Relaxed structures: P-62m Pd2Si(11-21) on Pm-3m TmMg(110)

3 cells of Pd2Si(11-21) on 8 of TmMg(110), with [1-100] along [2-21]; the film is strained by +1.7% and −2.9% in the plane and +0.7% along its normal. The learned potential PET-MAD placed the film on the substrate, for up to three pairs of terminations. DFT then relaxed up to 6 Å on each side of the interface, with the rest of the substrate held and the rest of the film rigid, and the same atoms of each slab alone.

The interface (40 Mg, 90 Pd, 45 Si and 40 Tm atoms), relaxed in r2SCAN+rVV10:
215
Lattice="3.7361 10.5673 0 -14.9444 0 0 0 0 38.4" pbc="T T F"
Mg -13.078 2.632 7.502
Mg -9.342 2.632 7.502
Mg -5.606 2.632 7.502
Mg -1.87 2.632 7.502
Mg -9.342 7.916 7.502
Mg -5.606 7.916 7.502
Mg -1.87 7.916 7.502
Mg 1.867 7.916 7.502
Tm -11.209 5.273 7.653
Tm -7.473 5.273 7.653
Tm -3.737 5.273 7.653
Tm -0.001 5.273 7.653
Tm -11.209 10.557 7.653
Tm -7.473 10.557 7.653
Tm -3.737 10.557 7.653
Tm -0.001 10.557 7.653
Tm -11.213 2.64 10.196
Tm -7.477 2.64 10.196
Tm -3.741 2.64 10.196
Tm -0.005 2.64 10.196
Tm -11.213 7.924 10.196
Tm -7.477 7.924 10.196
Tm -3.741 7.924 10.196
Tm -0.005 7.924 10.196
Mg -13.076 0 10.278
Mg -9.34 0 10.278
Mg -5.604 0 10.278
Mg -1.868 0 10.278
Mg -9.34 5.284 10.278
Mg -5.604 5.284 10.278
Mg -1.868 5.284 10.278
Mg 1.868 5.284 10.278
Tm -11.208 0 12.934
Tm -7.472 0 12.934
Tm -3.736 0 12.934
Tm 0 0 12.934
Mg -13.076 2.642 12.934
Mg -9.34 2.642 12.934
Mg -5.604 2.642 12.934
Mg -1.868 2.642 12.934
Tm -11.208 5.284 12.934
Tm -7.472 5.284 12.934
Tm -3.736 5.284 12.934
Tm 0 5.284 12.934
Mg -9.34 7.925 12.934
Mg -5.604 7.925 12.934
Mg -1.868 7.925 12.934
Mg 1.868 7.925 12.934
Mg -5.489 0.016 15.54
Mg -9.409 0.06 15.539
Tm -0.011 2.603 15.539
Tm -7.419 2.687 15.541
Mg -5.657 5.313 15.511
Tm -3.781 2.645 15.579
Tm -11.182 2.69 15.552
Mg -1.822 5.231 15.576
Mg -9.332 5.333 15.634
Tm -11.235 7.941 15.571
Tm -3.711 7.912 15.579
Tm -0.071 7.91 15.629
Tm -7.392 7.954 15.627
Mg -13.032 -0.001 15.659
Mg 1.849 5.287 15.692
Mg 1.802 10.547 15.707
Tm -7.448 0.022 17.892
Tm -3.852 5.177 18.024
Mg -9.187 2.618 18.145
Mg -13.075 2.734 18.167
Mg -1.822 2.665 18.204
Mg -9.356 8.044 18.154
Tm -7.483 5.376 18.265
Mg 1.774 8.004 18.254
Tm -14.896 0.106 18.351
Tm -11.184 0.064 18.396
Mg -5.791 2.615 18.357
Tm -11.118 5.318 18.419
Tm -0.024 5.322 18.391
Mg -5.348 7.929 18.362
Tm -3.722 0.069 18.576
Mg -2.036 7.918 18.56
Si -8.961 0.653 20.204
Si -11.331 7.66 20.179
Si -2.467 4.214 20.302
Pd -2.681 10.368 20.31
Pd -0.219 3.323 20.443
Si -12.939 4.214 20.4
Pd -9.071 6.782 20.413
Si -7.065 7.984 20.403
Pd -10.358 2.73 20.475
Pd -3.974 6.338 20.479
Pd 2.223 9.677 20.482
Pd -7.463 2.52 20.607
Pd -4.701 3.594 20.63
Pd -12.935 1.746 20.674
Pd 1.468 6.673 20.667
Pd -0.388 8.856 20.671
Pd -9.902 9.516 20.665
Pd -6.636 5.561 20.799
Pd -1.242 6.116 20.84
Si -4.848 1.312 21.033
Pd -2.484 1.804 21.032
Pd -4.919 8.94 21.097
Pd -7.312 10.328 21.074
Si -8.817 4.479 21.171
Si -0.126 0.923 21.291
Si -2.582 8.112 21.343
Pd -11.139 5.387 21.384
Si -0.043 4.962 22.539
Si 1.161 8.525 22.531
Si -5.062 5.111 22.604
Si -8.8 8.539 22.634
Pd -8.862 0.87 22.747
Si -11.408 1.595 22.664
Si -6.599 1.621 22.76
Pd -2.495 4.393 22.836
Pd -11.205 7.942 22.78
Pd -3.97 0.077 22.888
Pd -12.76 3.696 22.877
Pd -6.521 7.356 22.859
Pd -0.326 2.605 23.144
Pd -13.502 0.374 23.201
Pd -9.968 3.439 23.2
Pd -7.244 3.986 23.151
Pd -8.995 6.17 23.171
Pd -3.746 6.985 23.231
Pd -2.852 9.787 23.156
Pd 2.464 10.45 23.205
Pd -1.015 7.626 23.28
Pd -4.734 2.865 23.588
Pd 1.507 6.403 23.62
Si -2.512 1.943 23.726
Si -5.021 9.041 23.713
Si -11.201 5.492 23.801
Pd -7.265 9.953 23.784
Si -13.712 2.421 24.998
Si -8.72 2.439 24.986
Si -7.443 5.948 24.985
Si -2.454 5.949 24.966
Si -11.191 9.466 24.971
Si -1.264 9.481 25.012
Pd -0.189 4.72 25.087
Pd -6.408 1.197 25.178
Pd -11.157 1.823 25.198
Pd -4.918 5.307 25.176
Pd -8.909 8.191 25.178
Pd 1.277 8.832 25.163
Pd -8.91 0.094 25.569
Pd -3.674 0.82 25.582
Pd -0.933 1.349 25.629
Pd -2.683 3.616 25.569
Pd -12.391 4.342 25.582
Pd -9.65 4.872 25.629
Pd -11.4 7.139 25.569
Pd -6.165 7.865 25.582
Pd -3.424 8.394 25.629
Pd -13.359 0.29 26.093
Si -4.884 2.89 26.131
Pd -7.132 3.813 26.093
Si 1.343 6.412 26.131
Pd -0.905 7.335 26.093
Si -7.375 9.935 26.131
Si -11.027 3.31 27.272
Si -1.048 3.319 27.284
Si -9.766 6.842 27.284
Si -4.8 6.832 27.272
Si -3.539 10.364 27.284
Si 1.427 10.355 27.272
Pd -8.751 2.055 27.555
Pd -13.465 2.726 27.61
Pd -2.524 5.577 27.555
Pd -7.238 6.248 27.61
Pd -11.242 9.1 27.555
Pd -1.011 9.77 27.61
Pd -11.248 0.985 27.923
Pd -5.995 1.696 27.908
Pd -5.022 4.508 27.923
Pd 0.231 5.218 27.908
Pd 1.205 8.03 27.923
Pd -8.486 8.74 27.908
Pd -3.251 2.31 28.015
Pd -11.968 5.832 28.015
Pd -5.742 9.355 28.015
Pd -0.73 1.168 28.362
Pd -9.447 4.69 28.362
Pd -3.221 8.213 28.362
Si -13.456 0.255 28.58
Si -7.229 3.777 28.58
Si -1.002 7.299 28.58
Pd -7.32 0.087 29.782
Si -4.875 0.739 29.848
Pd -11.284 3.072 29.764
Pd -1.093 3.609 29.782
Si 1.352 4.262 29.848
Pd -5.057 6.594 29.764
Pd -9.811 7.132 29.782
Si -7.365 7.784 29.848
Pd 1.17 10.117 29.764
Si -9.812 0.764 29.86
Si -3.585 4.286 29.86
Si 2.642 7.808 29.86
Pd -8.528 2.697 30.337
Pd -5.699 3.105 30.288
Pd -2.301 6.22 30.337
Pd 0.527 6.627 30.288
Pd -11.018 9.742 30.337
Pd -8.19 10.149 30.288
Pd -13.764 1.91 30.354
Pd -7.537 5.432 30.354
Pd -1.311 8.955 30.354
Si -1.043 1.216 30.773
Pd -3.194 2.092 30.812
Si -9.761 4.738 30.773
Pd -11.911 5.615 30.812
Si -3.534 8.261 30.773
Pd -5.684 9.137 30.812

The strained slab of P-62m Pd2Si(11-21) alone (90 Pd and 45 Si atoms), relaxed in r2SCAN+rVV10:
135
Lattice="3.7361 10.5673 0 -14.9444 0 0 0 0 24" pbc="T T F"
Si -4.32 0.722 6.828
Si -9.265 0.845 6.84
Pd -10.592 2.913 6.847
Si -13.037 4.245 6.828
Si -3.039 4.367 6.84
Pd -4.365 6.436 6.847
Si -6.811 7.767 6.828
Si -11.756 7.89 6.84
Pd 1.862 9.958 6.847
Pd -6.628 0.168 6.851
Pd -0.401 3.691 6.851
Pd -9.119 7.213 6.851
Pd -5.121 3.111 7.127
Pd 1.106 6.633 7.127
Pd -7.612 10.156 7.127
Pd -13.105 1.896 7.159
Pd -6.878 5.418 7.159
Pd -0.651 8.941 7.159
Pd -7.844 2.685 7.254
Pd -1.617 6.208 7.254
Pd -10.334 9.73 7.254
Si -0.352 1.206 7.396
Si -9.07 4.729 7.396
Si -2.843 8.251 7.396
Pd -2.58 2.1 7.629
Pd -11.297 5.622 7.629
Pd -5.07 9.145 7.629
Si -11.233 1.513 8.764
Si -6.309 1.592 8.804
Si -5.007 5.036 8.764
Si -0.082 5.114 8.804
Si -8.8 8.636 8.804
Si 1.22 8.558 8.764
Pd -3.906 0.154 9.243
Pd -12.624 3.677 9.243
Pd -6.397 7.2 9.243
Pd -8.658 0.928 9.278
Pd -2.431 4.45 9.278
Pd -11.148 7.972 9.278
Pd -0.252 2.686 9.457
Pd -9.867 3.461 9.486
Pd -8.97 6.208 9.457
Pd -3.64 6.983 9.486
Pd -2.743 9.73 9.457
Pd 2.587 10.506 9.486
Pd -13.343 0.566 9.642
Pd -7.117 4.088 9.642
Pd -0.89 7.611 9.642
Pd -4.642 2.869 9.934
Pd 1.585 6.391 9.934
Pd -7.133 9.914 9.934
Si -2.425 1.958 10.096
Si -11.142 5.481 10.096
Si -4.915 9.003 10.096
Si -13.678 2.459 11.315
Si -8.694 2.464 11.318
Si -7.451 5.982 11.315
Si -2.467 5.986 11.318
Si -11.185 9.508 11.318
Si -1.224 9.504 11.315
Pd -6.421 1.275 11.37
Pd -11.151 1.81 11.43
Pd -0.194 4.798 11.37
Pd -4.924 5.333 11.43
Pd -8.912 8.32 11.37
Pd 1.303 8.855 11.43
Pd -8.89 0.115 11.893
Pd -3.654 0.842 11.906
Pd -2.663 3.638 11.893
Pd -12.371 4.364 11.906
Pd -11.38 7.16 11.893
Pd -6.145 7.886 11.906
Pd -0.913 1.371 11.954
Pd -9.63 4.893 11.954
Pd -3.404 8.415 11.954
Pd -13.339 0.312 12.418
Pd -7.112 3.834 12.418
Pd -0.885 7.356 12.418
Si -4.864 2.911 12.455
Si 1.363 6.434 12.455
Si -7.355 9.956 12.455
Si -11.007 3.331 13.597
Si -1.028 3.341 13.608
Si -9.746 6.863 13.608
Si -4.78 6.854 13.597
Si -3.519 10.386 13.608
Si 1.447 10.376 13.597
Pd -8.731 2.076 13.879
Pd -13.445 2.747 13.934
Pd -2.504 5.598 13.879
Pd -7.218 6.269 13.934
Pd -11.222 9.121 13.879
Pd -0.991 9.792 13.934
Pd -11.228 1.007 14.248
Pd -5.975 1.717 14.232
Pd -5.002 4.529 14.248
Pd 0.251 5.239 14.232
Pd 1.225 8.052 14.248
Pd -8.466 8.762 14.232
Pd -3.231 2.331 14.339
Pd -11.948 5.854 14.339
Pd -5.722 9.376 14.339
Pd -0.71 1.189 14.687
Pd -9.428 4.712 14.687
Pd -3.201 8.234 14.687
Si -13.436 0.276 14.905
Si -7.209 3.798 14.905
Si -0.982 7.321 14.905
Pd -7.3 0.108 16.107
Pd -11.264 3.093 16.089
Pd -1.073 3.631 16.107
Pd -5.037 6.616 16.089
Pd -9.791 7.153 16.107
Pd 1.19 10.138 16.089
Si -9.792 0.785 16.185
Si -4.855 0.761 16.172
Si -3.565 4.308 16.185
Si 1.372 4.283 16.172
Si -7.345 7.806 16.172
Si 2.662 7.83 16.185
Pd -5.679 3.126 16.613
Pd 0.547 6.649 16.613
Pd -8.17 10.171 16.613
Pd -13.744 1.931 16.679
Pd -8.508 2.719 16.662
Pd -7.518 5.454 16.679
Pd -2.281 6.241 16.662
Pd -1.291 8.976 16.679
Pd -10.998 9.764 16.662
Si -1.023 1.237 17.097
Pd -3.174 2.114 17.136
Si -9.741 4.76 17.097
Pd -11.891 5.636 17.136
Si -3.514 8.282 17.097
Pd -5.664 9.159 17.136
